Relaxed structures: amorphous SiO2/HfO2 with an oxide layer of 50% Ag and 50% La

Each slab has the added oxide between SiO2 below and HfO2 above. Learned potentials melted, quenched and relaxed it. DFT then relaxed only its middle, for up to 12 steps.

A slab (Ag4Hf24La4O104Si24), relaxed in r2SCAN:
160
Lattice="10.5 0 0 0 10.5 0 0 0 29" pbc="T T F"
O 7.549 8.555 5.186
O 10.416 8.448 5.322
O 9.002 6.321 5.367
O 5.518 10.246 5.53
O 6.22 2.295 5.717
Si 8.935 7.883 5.726
O 3.552 1.296 5.827
O 8.865 1.651 5.91
O 2.268 9.375 5.939
O 2.024 6.709 5.979
O 0.997 1.225 6.055
O 0.493 4.634 6.125
Si 5.123 1.172 6.207
O 8.237 4.099 6.177
Si 1.264 8.144 6.226
Si 6.49 9.203 6.264
Si 7.66 2.62 6.429
Si 9.44 5.14 6.395
Si 2.34 0.419 6.461
Si 1.809 5.321 6.846
Si 10.136 1.412 6.88
O 3.163 4.462 7.148
O 5.609 8.139 7.12
O 8.773 8.165 7.335
O 7.305 10.165 7.313
O 9.89 0.076 7.759
O 5.156 1.197 7.845
O 0.75 8.021 7.775
O 10.246 2.674 7.909
O 9.471 5.821 7.873
O 7.465 2.416 8.033
Si 8.641 9.618 8.037
O 2.434 0.303 8.071
O 1.423 5.681 8.399
O 5.323 3.706 8.545
Si 4.047 4.688 8.54
O 4.529 6.225 8.551
Si 0.167 6.698 8.571
Si 5.025 7.752 8.596
Si 6.013 2.256 8.742
O 3.753 8.69 9.012
Si 2.796 9.933 9.411
Si 10.348 2.707 9.531
O 6.278 7.711 9.599
O 8.397 9.26 9.609
O 1.467 2.495 9.84
O 3.261 4.441 9.944
O 9.626 1.33 10.05
O 1.434 9.341 10.009
O 10.319 7.253 10.079
O 9.757 3.998 10.224
O 6.236 2.087 10.307
Si 7.081 8.789 10.463
O 6.194 10.116 10.526
O 3.491 0.218 10.663
Si 2.425 3.362 10.79
Si 0.519 8.488 11.019
Si 6.568 0.936 11.374
Si 9.577 0.706 11.526
O 3.545 2.53 11.65
O 10.007 9.643 11.648
La 8.646 5.284 11.8
O 8.028 0.83 12.043
O 1.517 3.974 11.975
O 7.266 8.226 11.972
Si 3.802 0.965 12.076
O 5.219 6.61 12.142
O 7.236 3.835 12.249
Ag 5.076 4.375 12.172
Ag 3.167 7.081 12.255
O 1.202 7.79 12.269
O 0.083 1.625 12.411
O 5.42 0.963 12.523
Si 0.584 3.07 12.972
Si 6.251 7.385 13.088
O 9.907 4.087 13.428
O 3.171 0.509 13.453
O 7.452 6.577 13.826
Ag 1.289 9.786 13.804
Ag 6.776 3.135 14.131
O 5.399 8.21 14.251
O 1.338 2.782 14.363
O 3.817 5.623 14.666
La 5.184 10.479 15.204
O 9.123 2.154 15.343
La 3.476 3.546 15.319
Hf 10.288 3.8 15.507
O 10.262 9.178 15.456
Hf 3.797 7.296 15.63
O 5.73 2.288 15.738
La 8.498 7.602 15.672
O 3.002 9.215 15.711
O 9.807 5.73 15.798
O 7.443 9.868 15.794
O 1.579 4.341 16.337
Hf 8.834 0.624 16.452
O 2.05 7.039 16.693
Hf 1.267 8.96 16.801
O 4.965 7.241 17.177
O 0.07 0.245 17.462
O 4.877 0.551 17.525
O 4.248 3.601 17.567
O 9.925 3.888 17.575
Hf 0.727 5.644 17.614
O 10.285 7.594 17.71
Hf 5.971 2.408 17.802
O 7.865 1.554 17.894
O 2.224 9.749 18.536
O 7.039 3.942 18.583
O 7.379 7.474 18.614
O 1.95 5.044 19.022
Hf 5.437 7.237 19.049
Hf 3.88 0.289 19.192
Hf 8.846 3.619 19.175
Hf 0.703 0.507 19.305
O 2.349 1.803 19.271
Hf 3.371 3.788 19.335
Hf 9.158 7.508 19.369
O 9.752 5.583 19.586
O 4.938 2.076 19.71
O 4.874 9.043 19.745
O 10.053 2.066 19.808
O 4.769 5.504 19.77
O 10.162 9.206 19.833
O 3.534 0.326 21.437
O 8.785 0.324 21.429
O 3.529 3.829 21.439
O 8.781 3.832 21.429
O 3.53 7.326 21.438
O 8.781 7.325 21.429
O 0.811 0.321 21.628
O 6.059 0.323 21.63
O 0.809 3.82 21.631
O 6.056 3.825 21.634
O 0.809 7.32 21.633
O 6.058 7.323 21.634
Hf 4.946 2.073 21.922
Hf 10.199 2.07 21.913
Hf 4.944 5.575 21.924
Hf 10.195 5.571 21.916
Hf 4.947 9.074 21.922
Hf 10.198 9.07 21.913
Hf 2.281 0.32 23.02
Hf 7.535 0.322 23.014
Hf 2.279 3.82 23.023
Hf 7.534 3.824 23.016
Hf 2.281 7.32 23.023
Hf 7.535 7.322 23.017
O 1.134 2.068 23.444
O 3.577 2.074 23.394
O 6.389 2.073 23.444
O 8.829 2.076 23.383
O 1.133 5.568 23.446
O 3.574 5.575 23.397
O 6.387 5.573 23.447
O 8.827 5.576 23.39
O 1.134 9.072 23.444
O 3.576 9.072 23.394
O 6.388 9.075 23.445
O 8.829 9.072 23.385

A slab (Ag4Hf24La4O104Si24), relaxed in r2SCAN:
160
Lattice="10.5 0 0 0 10.5 0 0 0 29" pbc="T T F"
O 5.884 4.93 5.215
O 6.747 2.186 5.301
O 7.482 9.965 5.367
O 4.007 6.961 5.5
O 6.456 7.503 5.513
O 4.28 2.982 5.664
O 2.08 8.963 5.707
O 2.395 1.121 5.783
O 1.597 6.34 5.837
Si 5.82 3.424 5.871
O 1.711 3.65 5.867
Si 5.43 6.338 5.942
Si 7.099 0.85 6.168
Si 2.645 7.499 6.189
O 8.898 7.745 6.226
Si 7.484 8.54 6.179
Si 2.865 2.581 6.304
O 9.919 5.189 6.286
Si 1.023 4.974 6.478
Si 1.762 10.338 6.538
O 0.201 0.15 6.867
O 5.765 0.5 7.067
Si 9.241 6.435 7.116
O 8.332 1.097 7.187
O 6.34 3.605 7.412
O 5.428 6.012 7.558
O 7.07 8.876 7.727
O 7.943 5.783 7.807
O 2.886 7.628 7.794
O 3.097 2.569 7.903
Si 9.657 0.679 7.998
O 2.472 10.2 7.982
O 1.308 4.886 8.08
Si 6.574 5.019 8.194
O 10.321 6.966 8.237
Si 6.027 9.979 8.318
Si 3.154 8.936 8.715
O 10.076 2.051 8.792
Si 2.356 3.756 8.847
O 4.735 9.194 8.846
O 9.449 10.08 9.158
O 6.496 0.322 9.568
O 3.548 4.465 9.69
O 6.535 4.956 9.769
Si 10.321 6.901 9.864
O 1.604 2.94 10.006
Si 0.197 2.233 10.263
O 2.73 8.686 10.273
O 9.44 5.637 10.36
O 1.319 6.536 10.396
O 7.123 2.554 10.665
O 9.863 8.237 10.679
O 0.354 0.722 10.856
Si 9.659 9.944 10.864
Si 6.906 0.965 10.977
Si 6.73 4.047 11.066
Si 2.464 7.348 11.173
O 9.898 3.179 11.31
Si 3.734 4.708 11.296
O 8.263 0.188 11.363
O 3.756 6.364 11.375
Si 9.441 4.703 11.697
O 5.263 4.179 11.774
O 5.809 0.882 12.136
O 7.843 4.617 12.085
O 2.839 3.936 12.353
Ag 4.825 9.4 12.424
Ag 1.732 0.26 12.495
O 10.076 9.655 12.576
O 2.061 7.795 12.678
O 10.275 5.342 12.902
O 3.5 0.507 13.585
La 4.606 2.582 13.617
La 10.435 7.69 13.714
Ag 9.741 0.838 13.818
Ag 3.692 7.253 13.959
La 1.087 4.082 14.762
O 3.459 4.177 14.966
Si 3.516 0.037 15.14
O 9.579 2.469 15.08
O 6.455 3.127 15.169
O 4.894 9.652 15.317
O 0.234 6.131 15.417
O 5.222 7.059 15.389
O 2.197 9.626 15.366
O 3.682 1.441 15.947
O 10.089 8.869 16.064
Hf 8.001 2.591 16.264
La 5.075 4.859 16.29
Si 5.135 8.396 16.345
O 9.052 4.197 17.121
O 6.574 8.405 17.14
Hf 1.374 9.124 17.127
O 1.334 4.428 17.181
O 3.739 8.227 17.207
O 7.903 0.73 17.322
Hf 10.385 6.044 17.39
Hf 8.649 9.216 17.457
O 2.042 0.475 17.788
O 5.204 0.23 17.904
O 6.798 3.499 17.917
O 8.724 7.223 17.941
O 1.407 7.283 17.862
Hf 3.802 1.559 18.052
O 3.933 3.627 18.104
O 10.32 9.808 18.449
O 5.29 5.936 18.576
O 10.497 2.471 19.086
Hf 8.864 3.824 19.087
Hf 1.689 4.017 19.072
Hf 6.754 7.316 19.12
Hf 3.426 7.522 19.119
Hf 6.631 0.587 19.188
O 10.424 5.11 19.264
Hf 0.872 0.723 19.4
Hf 5.622 3.977 19.408
O 5.15 8.381 19.491
O 7.725 9.272 19.497
O 5.187 2.022 19.654
O 2.474 2.097 19.704
O 2.444 9.141 19.706
O 7.907 2.125 19.804
O 7.594 5.387 19.754
O 2.774 5.593 19.755
O 1.285 0.367 21.373
O 6.536 0.364 21.375
O 1.281 3.854 21.383
O 6.532 3.854 21.377
O 1.283 7.353 21.372
O 6.534 7.354 21.37
O 3.809 0.357 21.564
O 9.059 0.361 21.571
O 3.806 3.853 21.577
O 9.057 3.858 21.58
O 3.805 7.351 21.561
O 9.057 7.359 21.568
Hf 2.694 9.105 21.85
Hf 2.69 2.104 21.863
Hf 7.941 2.108 21.865
Hf 2.689 5.602 21.862
Hf 7.941 5.607 21.859
Hf 7.944 9.109 21.858
Hf 5.274 7.352 22.949
Hf 0.029 0.358 22.958
Hf 5.275 0.354 22.954
Hf 0.025 3.857 22.966
Hf 5.277 3.852 22.96
Hf 0.025 7.357 22.955
O 1.317 2.104 23.337
O 6.565 2.106 23.334
O 1.316 5.609 23.334
O 6.565 5.606 23.326
O 1.317 9.109 23.317
O 6.565 9.105 23.322
O 4.126 2.1 23.389
O 9.378 2.107 23.393
O 4.127 5.607 23.386
O 9.376 5.612 23.388
O 4.127 9.102 23.375
O 9.378 9.108 23.386

A slab (Ag4Hf24La4O104Si24), relaxed in r2SCAN:
160
Lattice="10.5 0 0 0 10.5 0 0 0 29" pbc="T T F"
O 0.84 8.941 5.149
O 9.098 7.178 5.391
O 3.725 9.862 5.412
O 5.346 7.885 5.468
O 6.382 10.398 5.603
O 1.665 0.791 5.716
O 8.989 4.465 5.654
O 8.192 1.866 5.809
O 4.191 5.452 5.845
O 2.261 3.598 5.88
O 6.791 5.821 5.869
Si 9.937 8.491 5.928
Si 2.143 9.735 5.853
Si 5.168 9.394 6.036
O 8.937 9.77 6.018
Si 8.383 5.905 6.138
Si 7.77 0.373 6.317
Si 5.375 6.476 6.267
Si 1.586 2.216 6.478
Si 9.028 3.075 6.505
O 0.037 2.566 6.684
Si 2.922 4.879 6.672
O 1.899 6.135 6.911
O 2.336 8.826 7.214
O 10.449 7.977 7.383
Si 1.474 7.513 7.691
O 5.347 9.317 7.665
O 8.534 5.994 7.763
O 7.542 0.557 7.912
O 2.355 1.893 7.865
O 5.153 6.781 7.864
O 8.458 3.424 8.004
O 3.437 4.273 8.103
Si 5.214 8.133 8.779
Si 2.932 2.97 8.918
Si 8.52 4.809 8.874
O 1.577 7.231 9.237
Si 8.05 1.074 9.406
O 10.008 4.455 9.483
O 9.55 1.757 9.584
O 6.584 8.241 9.569
O 4.008 8.037 9.845
O 4.22 2.565 9.877
O 1.603 3.111 9.862
O 6.869 2.069 10.007
Si 10.48 3.044 10.155
O 7.769 5.356 10.185
Si 2.502 7.768 10.428
O 8.064 10.291 10.401
Si 7.356 8.888 10.833
O 1.979 9.258 10.831
Si 5.523 2.375 10.859
O 8.526 7.802 11.12
Si 8.467 6.225 11.43
Ag 3.988 5.179 11.527
O 2.386 6.635 11.556
O 10.214 3.065 11.743
O 5.794 3.765 11.73
O 5.277 1.199 11.949
O 9.932 5.885 11.953
O 1.896 1.159 12.081
O 6.39 9.015 12.088
Si 2.038 10.052 12.221
O 7.346 5.907 12.587
O 2.316 3.757 12.704
Hf 1.072 5.326 12.907
O 3.554 9.82 12.899
Si 6.394 4.616 13.057
Si 4.598 0.577 13.3
Si 2.215 2.258 13.286
O 0.996 9.432 13.271
La 9.263 2.221 13.578
O 5.216 5.429 13.777
La 5.59 7.867 13.823
O 3.646 1.759 13.92
O 7.387 3.7 13.952
O 2.059 6.515 14.115
O 1.047 2.119 14.389
O 10.311 4.455 14.35
O 5.475 10.479 14.494
Hf 1.89 8.675 14.908
O 7.628 7.656 15.01
O 3.748 8.128 15.427
La 8.426 5.485 15.628
O 2.454 4.183 15.765
O 9.052 9.797 15.901
O 9.56 2.048 15.955
Hf 2.863 6.062 16.002
Hf 0.665 3.476 16.118
O 1.047 7.429 16.143
O 1.884 10.264 16.079
Si 8.051 8.582 16.299
La 4.412 0.102 16.76
Ag 7.609 2.098 16.835
O 4.712 5.862 16.827
Hf 10.479 0.327 16.987
O 10.173 4.989 16.975
O 6.581 8.843 17.068
O 8.912 7.534 17.215
O 5.606 2.341 17.363
O 1.105 2.094 17.667
O 6.998 5.493 17.783
O 2.042 5.944 17.875
Hf 0.276 7.056 18.044
Hf 5.424 7.309 18.126
O 0.741 9.111 18.239
Hf 5.41 4.099 18.264
O 9.149 0.455 18.368
O 3.957 8.595 18.39
O 3.361 0.581 18.792
O 3.597 3.58 18.986
Hf 2.159 2.136 19.393
O 4.581 5.92 19.355
O 9.649 6.201 19.449
Hf 2.31 9.326 19.478
Ag 8.263 9.26 19.453
Hf 7.813 5.74 19.621
Hf 2.686 5.427 19.669
Ag 8.453 1.605 19.855
O 6.614 4.012 19.948
O 6.715 7.406 19.85
O 1.635 7.358 19.99
O 1.341 3.922 20.122
O 1.245 0.457 20.159
O 2.562 2.171 21.733
O 7.811 2.182 21.724
O 2.564 5.677 21.731
O 7.814 5.668 21.724
O 2.56 9.174 21.732
O 7.809 9.17 21.724
O 0.037 2.176 21.919
O 5.285 2.176 21.919
O 0.04 5.676 21.924
O 5.287 5.674 21.917
O 0.034 9.175 21.918
O 5.283 9.176 21.92
Hf 1.154 0.425 22.215
Hf 6.4 0.425 22.207
Hf 1.156 3.925 22.215
Hf 6.408 3.925 22.21
Hf 1.156 7.426 22.217
Hf 6.403 7.425 22.206
Hf 3.822 2.173 23.315
Hf 9.069 2.174 23.308
Hf 3.824 5.673 23.313
Hf 9.069 5.672 23.31
Hf 3.819 9.173 23.315
Hf 9.067 9.173 23.308
O 2.528 0.423 23.686
O 4.97 0.425 23.739
O 7.777 0.426 23.672
O 10.217 0.424 23.736
O 2.533 3.926 23.685
O 4.975 3.924 23.737
O 7.78 3.927 23.685
O 10.222 3.923 23.738
O 2.53 7.426 23.688
O 4.973 7.423 23.736
O 7.778 7.422 23.676
O 10.219 7.426 23.74

A slab (Ag4Hf24La4O104Si24), relaxed in r2SCAN:
160
Lattice="10.5 0 0 0 10.5 0 0 0 29" pbc="T T F"
O 9.739 0.756 5.251
O 1.187 9.284 5.38
O 9.006 8.667 5.579
O 8.738 3.546 5.678
O 8.251 6.157 5.662
Si 10.173 9.781 5.837
O 2.245 6.961 6.037
O 3.973 8.956 5.98
O 6.047 0.08 6.096
Si 9.345 2.083 6.161
O 5.645 2.652 6.187
O 3.972 4.904 6.187
O 6.487 8.022 6.249
Si 2.411 8.58 6.252
Si 8.047 7.609 6.376
Si 8.325 4.835 6.599
O 3.032 2.526 6.705
Si 5.438 9.182 6.655
O 0.265 2.458 6.827
Si 4.377 3.445 6.819
Si 6.451 1.424 6.899
O 8.058 1.578 7.022
Si 2.793 5.747 6.966
O 1.712 4.614 7.438
O 6.914 4.845 7.446
Si 1.647 2.975 7.46
O 10.213 9.863 7.458
O 9.506 5.06 7.712
O 2.159 9.079 7.788
O 8.411 7.379 7.985
O 3.34 6.514 8.278
O 5.422 9.258 8.298
O 5.941 1.275 8.432
O 4.755 3.789 8.379
O 0.404 7.352 8.381
Si 0.667 8.96 8.402
Si 9.608 6.411 8.61
Si 6.05 4.673 8.827
O 1.731 2.239 8.889
Si 5.877 10.425 9.317
O 5.605 6.063 9.473
Si 4.018 6.333 9.742
O 7.096 3.887 9.758
O 7.389 10.188 9.888
O 0.425 9.272 9.966
O 9.359 6.296 10.173
Si 1.85 2.127 10.51
O 4.936 0.104 10.633
O 3.449 5.049 10.568
Ag 0.207 4.908 10.776
O 3.993 7.572 10.77
O 3.383 2.467 10.887
O 1.549 0.671 11.108
Si 7.814 0.344 11.303
Si 7.066 3.502 11.32
O 7.486 1.924 11.443
O 0.859 3.075 11.356
Ag 7.689 6.729 11.367
Si 0.407 10.06 11.376
O 9.401 0.258 11.512
Si 3.909 3.822 11.542
O 5.511 3.713 11.74
O 8.11 4.266 12.222
Si 5.133 10.432 12.244
Si 4.543 7.57 12.322
O 6.793 10.182 12.421
O 6.089 7.267 12.595
O 4.348 9.118 12.8
O 0.657 9.383 12.796
O 3.324 4.053 13.028
La 9.747 2.884 13.127
O 3.593 6.642 13.238
O 4.527 0.948 13.318
Si 3.778 5.233 14.07
Ag 5.672 2.645 14.168
O 9.704 0.888 14.386
O 5.324 5.05 14.532
La 6.915 8.327 14.726
Hf 0.416 9.85 14.799
O 0.356 3.641 14.962
O 8.325 4.102 15.151
O 9.699 8.376 15.2
Hf 4.244 10.334 15.211
O 6.295 0.034 15.3
O 2.753 5.309 15.286
O 2.337 9.503 15.271
O 4.777 8.32 15.488
Ag 2.233 2.812 15.607
Si 9.726 4.184 16.002
O 3.873 1.569 16.108
Hf 6.528 4.815 16.197
O 7.551 6.658 16.229
La 8.237 1.057 16.25
La 2.951 7.294 16.32
O 6.248 2.778 16.37
O 10.11 5.634 16.587
Hf 9.343 7.428 16.949
O 0.146 10.495 16.925
O 9.518 3.061 17.172
O 8.006 9.289 17.213
O 4.831 5.441 17.268
O 4.489 10.133 17.626
Hf 5.211 1.651 17.695
O 7.492 4.565 18.021
O 0.746 7.706 18.01
O 7.31 1.591 18.455
O 4.133 2.937 18.618
O 3.358 7.306 18.746
Hf 0.51 0.132 18.837
O 8.732 7.441 18.916
Hf 8.714 3.009 19.015
Hf 4.084 4.866 18.983
O 6.132 7.73 19.137
Hf 7.613 9.21 19.14
Hf 4.426 8.975 19.247
O 10.31 1.857 19.254
Hf 7.485 5.969 19.407
Hf 1.55 7.335 19.698
O 2.273 9.593 19.695
O 2.248 5.375 19.799
O 9.448 9.88 19.775
O 9.146 4.823 19.889
O 5.784 5.022 19.938
O 5.927 10.187 19.863
O 0.622 3.402 21.479
O 4.147 3.403 21.481
O 7.635 3.4 21.485
O 0.637 8.652 21.477
O 4.157 8.654 21.474
O 7.647 8.651 21.48
O 0.638 0.68 21.67
O 4.142 0.681 21.668
O 7.641 0.681 21.677
O 0.639 5.928 21.677
O 4.145 5.929 21.678
O 7.641 5.931 21.683
Hf 2.389 4.822 21.962
Hf 5.892 4.816 21.971
Hf 9.387 4.815 21.968
Hf 2.391 10.071 21.954
Hf 5.893 10.067 21.958
Hf 9.389 10.066 21.961
Hf 0.634 2.153 23.062
Hf 4.139 2.152 23.063
Hf 7.637 2.153 23.07
Hf 0.643 7.405 23.063
Hf 4.148 7.407 23.062
Hf 7.645 7.407 23.069
O 5.886 3.45 23.447
O 2.381 3.452 23.429
O 9.38 3.45 23.446
O 2.398 8.705 23.426
O 5.898 8.703 23.438
O 9.393 8.702 23.44
O 2.388 1.012 23.48
O 5.884 1.007 23.486
O 9.389 1.007 23.488
O 2.394 6.265 23.486
O 5.892 6.261 23.494
O 9.396 6.26 23.492

A slab (Ag4Hf24La4O104Si24), relaxed in r2SCAN:
160
Lattice="10.5 0 0 0 10.5 0 0 0 29" pbc="T T F"
O 8.508 2.124 5.391
O 2.84 7.321 5.441
O 8 7.351 5.402
O 0.157 7.94 5.358
O 0.565 1.267 5.545
O 5.884 2.443 5.63
O 5.411 6.386 5.606
O 2.162 9.77 5.555
O 3.276 1.653 5.762
O 7.429 4.682 5.759
O 9.048 9.944 5.757
Si 1.643 8.293 5.938
Si 9.534 1 6.024
Si 9.2 8.319 6.008
Si 7.337 3.072 6.064
Si 6.974 6.236 6.077
Si 1.981 0.748 6.171
Si 3.934 6.487 6.3
O 3.195 5.057 6.525
Si 4.66 1.943 6.58
O 4.979 0.571 7.396
O 1.437 8.235 7.535
O 9.583 1.3 7.627
O 9.196 7.953 7.611
O 7.467 2.858 7.672
O 4.41 3.12 7.669
O 7.012 6.582 7.679
O 4.149 7.168 7.742
O 1.915 0.639 7.816
Si 3.121 4.091 7.813
O 1.792 3.168 7.945
O 7.395 0.229 8.242
Si 8.22 1.629 8.431
Si 5.835 0.018 8.649
Si 8.152 7.243 8.639
O 5.669 8.93 8.776
Si 1.863 1.843 8.908
Si 4.412 7.991 9.071
Si 1.576 8.41 9.121
O 3.678 4.831 9.196
O 3.111 8.918 9.408
O 8.636 5.939 9.48
O 0.325 9.341 9.592
O 8.185 8.36 9.822
O 3.116 1.775 9.866
O 8.428 1.983 9.948
O 0.561 2.154 9.931
O 5.439 0.649 10.062
O 1.494 7.091 10.119
O 4.822 6.942 10.227
O 6.399 4.827 10.322
Si 4.805 5.297 10.31
Si 9.519 8.982 10.525
Si 9.696 2.52 10.783
Si 7.979 5.215 10.797
Si 4.223 1.262 10.919
O 9.178 4.065 11.058
O 8.947 10.269 11.217
O 4.843 2.484 11.722
Si 1.182 7.348 11.712
O 10.164 8.002 11.675
O 4.155 4.987 11.759
O 3.483 0.227 11.905
O 7.909 6.113 12.14
O 9.803 1.864 12.279
O 2.329 8.373 12.334
Ag 6.283 7.435 12.398
Si 8.982 0.445 12.699
Si 4.298 3.654 12.705
Ag 0.68 3.991 12.763
O 1.061 6.219 12.831
Si 3.462 9.463 12.895
O 4.916 8.835 13.101
O 7.485 0.708 13.167
O 2.811 3.218 13.235
O 9.766 9.94 13.693
O 5.336 3.903 13.881
La 9.114 7.503 14.148
O 2.953 9.773 14.422
La 2.478 7.131 14.757
La 6.369 10.38 14.899
Hf 2.651 3.206 15.272
O 3.208 5.063 15.307
Ag 9.901 0.85 15.416
O 3.9 1.706 15.549
O 7.671 8.66 15.533
O 0.735 2.729 15.566
La 5.698 5.157 15.692
O 0.364 7.352 15.73
O 7.852 6.136 15.855
O 4.515 7.248 15.927
O 7.739 1.326 16.05
Hf 3.154 0.049 16.338
O 2.435 8.656 16.951
Hf 7.947 7.446 17.317
O 1.714 0.896 17.386
O 2.371 3.627 17.443
O 4.774 10.155 17.386
O 6.224 3.478 17.459
O 9.296 3.695 17.512
O 9.401 8.998 17.496
Hf 0.585 2.622 17.589
Hf 7.814 2.214 17.731
Hf 0.665 7.865 17.72
Hf 4.038 7.607 17.818
O 6.105 8.027 17.895
O 9.782 6.497 18.217
O 4.502 5.673 18.313
O 2.152 6.584 18.441
O 9.737 1.339 18.464
O 7.412 5.843 18.743
O 7.285 0.63 18.86
Hf 5.93 4.501 19.145
Hf 2.629 4.723 19.061
Hf 9.197 4.865 19.14
Hf 5.94 9.648 19.093
Hf 9.264 10.041 19.192
Ag 2.298 0.269 19.328
O 0.684 3.837 19.456
O 4.204 8.688 19.638
O 0.485 8.914 19.555
O 7.699 3.435 19.676
O 4.162 3.535 19.707
O 7.73 8.737 19.675
O 2.411 4.739 21.293
O 5.909 4.746 21.29
O 9.41 4.74 21.288
O 2.412 9.987 21.291
O 5.91 9.995 21.288
O 9.407 9.991 21.289
O 2.409 2.21 21.484
O 5.909 2.218 21.482
O 9.41 2.213 21.484
O 2.409 7.46 21.486
O 5.909 7.468 21.489
O 9.41 7.463 21.479
Hf 0.66 3.327 21.774
Hf 4.159 3.33 21.773
Hf 7.66 3.331 21.771
Hf 0.66 8.576 21.771
Hf 4.158 8.579 21.776
Hf 7.66 8.581 21.772
Hf 2.409 0.741 22.876
Hf 5.909 0.744 22.872
Hf 9.408 0.742 22.874
Hf 2.409 5.99 22.877
Hf 5.909 5.994 22.877
Hf 9.409 5.993 22.871
O 0.659 4.697 23.245
O 4.16 4.698 23.248
O 7.66 4.699 23.245
O 0.658 9.947 23.242
O 4.16 9.948 23.249
O 7.659 9.949 23.247
O 0.659 1.888 23.303
O 4.158 1.89 23.3
O 7.658 1.891 23.297
O 0.656 7.139 23.3
O 4.157 7.14 23.304
O 7.662 7.141 23.299

A slab (Ag4Hf24La4O104Si24), relaxed in r2SCAN:
160
Lattice="10.5 0 0 0 10.5 0 0 0 29" pbc="T T F"
O 2.934 7.616 5.173
O 2.021 5.082 5.327
O 2.283 10.496 5.542
O 10.009 3.853 5.692
O 4.697 5.555 5.731
O 1.854 2.555 5.947
O 7.084 4.106 5.948
Si 3.159 6.142 5.857
Si 1.091 3.98 6.125
Si 2.674 8.983 6.055
O 6.705 0.15 6.306
Si 2.622 1.268 6.525
O 4.266 1.364 6.513
Si 8.585 3.684 6.539
O 9.384 10.019 6.502
Si 6.032 5.204 6.622
O 4.204 9.258 6.633
Si 5.177 0.056 6.912
O 8.49 2.088 6.882
O 6.965 6.523 6.875
O 1.292 8.655 6.887
Si 8.154 0.487 7.033
O 9.471 7.399 7.105
Si 10.236 8.835 7.298
O 2.877 6.383 7.444
O 1.141 4.42 7.692
O 8.774 4.814 7.719
Si 8.352 6.4 7.737
O 2.164 1.002 8.085
O 5.543 4.683 8.095
Si 2.068 5.465 8.508
O 5.476 10.496 8.475
O 8.065 0.122 8.611
O 10.206 9.215 8.879
O 7.971 6.689 9.295
O 10.414 1.194 9.382
O 3.279 4.793 9.365
Si 4.857 5.03 9.512
Si 9.392 10.467 9.539
Si 1.53 1.226 9.579
O 1.154 6.239 9.567
O 5.318 6.577 9.808
Si 5.705 10.139 10.007
O 6.655 8.831 10.073
O 1.817 2.691 10.197
Si 6.721 7.257 10.184
O 5.52 4.098 10.632
O 1.981 0.139 10.707
O 9.909 3.803 10.717
O 6.449 0.843 10.774
O 4.36 9.832 10.797
O 8.882 10.418 11.082
Si 1.371 6.301 11.203
Si 0.828 3.4 11.309
La 7.839 4.214 11.307
O 2.857 6.953 11.423
O 7.212 6.845 11.688
Ag 4.437 2.746 11.807
O 1.572 4.763 11.812
O 0.133 7.07 11.827
Si 3.192 10.353 11.803
Si 7.607 0.712 11.928
O 7.841 2.229 12.355
O 0.733 2.34 12.536
O 3.546 1.121 12.731
O 2.954 9.112 12.825
Si 3.369 7.533 12.858
La 9.313 8.547 12.951
O 4.987 7.254 13.059
O 7.327 10.168 13.102
Si 6.479 6.617 13.204
O 6.62 5.005 13.344
O 10.254 0.107 13.746
Ag 3.363 4.456 13.82
Si 0.082 1.673 13.854
O 2.56 6.738 13.979
O 7.515 7.377 14.179
O 9.401 2.639 14.437
Ag 3.608 1.81 14.867
O 10.257 7.72 14.916
Ag 6.997 0.171 15.162
O 1.067 1.827 15.182
La 7.381 3.639 15.204
O 9.289 5.092 15.321
O 1.685 4.72 15.595
Hf 1.415 6.757 15.659
O 4.366 5.202 15.811
O 2.188 8.59 15.928
Hf 0.072 3.577 15.979
Hf 8.563 6.926 16.071
La 0.381 9.983 16.126
O 6.862 5.713 16.179
O 8.516 8.992 16.334
Si 5.372 6.02 16.756
O 4.02 2.687 16.871
O 8.893 3.161 17.105
O 6.949 0.841 17.236
O 5.163 7.582 17.185
O 4.138 10.212 17.234
O 10.259 6.651 17.325
O 2.523 6.49 17.389
Hf 3.074 4.51 17.476
O 1.232 3.378 17.65
Hf 3.247 8.503 17.695
Hf 5.019 1.308 17.908
O 9.752 0.341 17.96
O 5.082 5.374 18.236
O 7.791 7.098 18.166
Hf 8.07 9.545 18.217
O 1.561 9.426 18.347
Hf 8.184 2.297 18.731
O 6.226 2.813 18.809
Hf 9.496 6.721 19.151
O 6.323 9.092 19.169
Hf 5.688 7.101 19.442
O 2.773 4.404 19.503
O 9.521 8.672 19.456
Hf 0.973 3.357 19.623
Hf 0.555 10.48 19.641
O 7.829 0.504 19.729
O 3.783 7.93 19.668
O 1.961 1.454 19.848
O 4.688 1.048 19.884
O 9.926 1.863 19.95
O 10.241 4.981 19.936
O 7.978 3.946 20.071
Hf 6.093 3.496 20.772
O 5.211 5.492 20.813
Hf 6.082 10.319 20.812
O 7.654 6.741 20.89
O 5.565 8.15 21.356
O 2.038 9.959 21.354
O 1.673 3.314 21.48
O 1.892 6.574 21.494
O 10.048 9.934 21.478
Hf 3.249 1.322 21.616
O 6.875 1.859 21.6
Hf 8.888 5.002 21.734
O 9.934 6.792 21.732
Hf 8.855 1.179 21.768
O 4.297 3.141 21.769
Hf 3.192 4.935 21.794
Hf 3.48 8.359 21.803
O 9.543 3.098 21.973
O 4.476 10.283 22.041
Hf 8.551 8.302 22.139
O 7.548 10.095 22.137
O 6.979 4.515 22.514
Hf 6.105 6.379 22.593
O 4.11 6.525 22.854
Hf 0.856 10.032 23.067
Hf 0.68 3.147 23.174
Hf 0.795 6.685 23.193
O 2.068 1.364 23.279
O 2.149 8.41 23.433
O 10.064 1.182 23.461
O 2.061 4.789 23.502
O 10.085 4.973 23.514
O 7.381 7.505 23.544
O 10.122 8.442 23.618
